Relaxed structures: Pnma CaSnO3(001) on F-43m ZnSe(110)

1 cell of CaSnO3(001) on 2 of ZnSe(110), with [100] along [001]; the film is strained by +1.2% and −0.7% in the plane and −0.1% along its normal. The learned potential PET-MAD placed the film on the substrate, for up to three pairs of terminations. DFT then relaxed up to 6 Å on each side of the interface, with the rest of the substrate held and the rest of the film rigid, and the same atoms of each slab alone.

The interface (14 Ca, 42 O, 20 Se, 14 Sn and 20 Zn atoms), relaxed in r2SCAN+rVV10:
110
Lattice="0 5.6447 0 -7.9828 0 0 0 0 51.2" pbc="T T F"
Se -3.995 4.357 6.668
Se -0.003 4.357 6.668
Zn -5.992 3.236 7.3
Zn -2 3.236 7.3
Zn -3.991 5.633 8.736
Zn 0.001 5.633 8.736
Se -5.988 1.408 8.838
Se -1.996 1.408 8.838
Zn -5.986 2.833 10.836
Zn -1.994 2.833 10.836
Se -3.991 4.252 10.792
Se 0 4.252 10.792
Zn -3.991 0 12.806
Zn 0 0 12.806
Se -5.987 1.411 12.806
Se -1.996 1.411 12.806
Zn -5.987 2.822 14.802
Zn -1.996 2.822 14.802
Se -3.991 4.234 14.802
Se 0 4.234 14.802
Zn -3.991 0 16.797
Zn 0 0 16.797
Se -5.987 1.411 16.797
Se -1.996 1.411 16.797
Zn -5.987 2.822 18.793
Zn -1.996 2.822 18.793
Se -3.991 4.234 18.793
Se 0 4.234 18.793
Zn -0.001 0.058 20.754
Se -5.962 1.407 20.782
Se -2.023 1.401 20.771
Zn -3.992 5.609 20.81
Zn -1.971 2.826 22.744
Zn -5.998 2.868 22.744
Se -0.004 4.212 22.673
Se -3.97 4.226 22.837
Zn -4.002 0.232 24.633
Se -1.821 1.374 24.732
Se -5.982 1.567 24.77
Zn -0.238 4.999 24.923
O -6.737 4.367 26.064
O -1.684 4.22 26.158
O -4.107 5.476 26.641
Ca -4.025 3.113 26.687
Ca -0.105 2.838 27.069
Sn -6.126 0.199 27.216
Sn -2.096 0.165 27.276
O -0.128 0.616 27.745
O -5.645 2.001 28.101
O -2.594 1.96 28.138
O -5.776 4.851 28.932
O -2.473 4.84 28.982
O -0.122 3.275 29.319
Ca -4.132 0.539 29.864
Sn -6.09 3.063 29.857
Sn -2.126 3.052 29.874
Ca -0.109 5.565 30.017
O -4.11 2.835 30.441
O -6.513 1.375 30.957
O -1.681 1.378 30.971
O -6.53 4.177 31.551
O -1.679 4.175 31.553
O -4.103 0.014 32.08
Sn -6.099 0.223 32.637
Sn -2.107 0.224 32.637
Ca -0.113 2.754 32.561
Ca -4.098 3.337 32.714
O -0.112 0.432 33.193
O -5.67 1.916 33.721
O -2.538 1.914 33.723
O -5.669 4.737 34.305
O -2.534 4.738 34.305
O -0.112 3.251 34.833
Ca -4.098 0.516 35.314
Sn -6.099 3.046 35.39
Sn -2.107 3.046 35.391
Ca -0.113 5.577 35.465
O -4.103 2.84 35.947
O -6.526 1.352 36.473
O -1.679 1.352 36.473
O -6.53 4.177 37.057
O -1.679 4.175 37.059
O -4.103 0.014 37.585
Sn -6.099 0.223 38.142
Sn -2.107 0.224 38.142
Ca -0.113 2.754 38.066
Ca -4.098 3.337 38.219
O -0.112 0.432 38.698
O -5.67 1.916 39.226
O -2.538 1.914 39.228
O -5.657 4.702 39.798
O -2.551 4.7 39.797
O -0.11 3.25 40.36
Ca -4.103 0.48 40.828
Sn -6.099 3.033 40.919
Sn -2.104 3.033 40.921
Ca -0.11 5.538 40.903
O -4.101 2.78 41.498
O -6.444 1.221 41.789
O -1.762 1.219 41.789
O -6.459 4.178 42.616
O -1.749 4.177 42.621
O -4.101 5.509 43.483
Sn -6.173 0.356 43.582
Sn -2.028 0.356 43.584
Ca -4.1 3.119 43.776
Ca -0.11 3.15 44.05
O -0.108 5.551 44.28
O -6.012 2.059 44.535
O -2.189 2.058 44.539

The strained slab of Pnma CaSnO3(001) alone (14 Ca, 42 O and 14 Sn atoms), relaxed in r2SCAN+rVV10:
70
Lattice="0 5.6447 0 -7.9828 0 0 0 0 32" pbc="T T F"
O -6.188 4.029 6.858
O -2.025 4.028 6.86
O -4.106 0.516 7.128
Ca -4.106 2.936 7.351
Ca -0.114 2.963 7.612
Sn -6.026 0.079 7.813
Sn -2.186 0.079 7.814
O -0.115 0.562 7.929
O -5.742 1.897 8.777
O -2.473 1.895 8.779
O -5.753 4.854 9.6
O -2.461 4.855 9.6
O -0.116 3.3 9.893
Ca -4.106 0.549 10.48
Sn -6.102 3.048 10.473
Sn -2.112 3.048 10.472
Ca -0.115 5.6 10.563
O -4.107 2.825 11.029
O -6.546 1.378 11.589
O -1.668 1.379 11.59
O -6.535 4.166 12.161
O -1.683 4.165 12.163
O -4.107 0.004 12.689
Sn -6.103 0.213 13.247
Sn -2.111 0.213 13.247
Ca -0.117 2.744 13.171
Ca -4.102 3.327 13.324
O -0.116 0.422 13.803
O -5.674 1.905 14.33
O -2.542 1.904 14.333
O -5.673 4.727 14.914
O -2.538 4.727 14.915
O -0.116 3.24 15.443
Ca -4.102 0.505 15.923
Sn -6.103 3.035 15.999
Sn -2.111 3.035 16.001
Ca -0.117 5.567 16.074
O -4.107 2.829 16.556
O -6.53 1.342 17.083
O -1.683 1.342 17.083
O -6.535 4.166 17.666
O -1.683 4.165 17.669
O -4.107 0.004 18.195
Ca -0.117 2.744 18.676
Sn -6.103 0.213 18.752
Sn -2.111 0.213 18.752
Ca -4.102 3.327 18.829
O -0.116 0.422 19.308
O -5.674 1.905 19.836
O -2.542 1.904 19.838
O -5.661 4.691 20.408
O -2.555 4.69 20.407
O -0.114 3.24 20.97
Ca -4.107 0.47 21.438
Sn -6.103 3.022 21.529
Sn -2.108 3.022 21.531
Ca -0.114 5.528 21.512
O -4.105 2.769 22.108
O -6.448 1.211 22.399
O -1.766 1.208 22.399
O -6.463 4.168 23.226
O -1.753 4.167 23.23
O -4.106 5.499 24.093
Sn -6.178 0.345 24.191
Sn -2.032 0.345 24.193
Ca -4.104 3.109 24.386
Ca -0.114 3.139 24.66
O -0.113 5.541 24.89
O -6.016 2.048 25.145
O -2.193 2.048 25.149
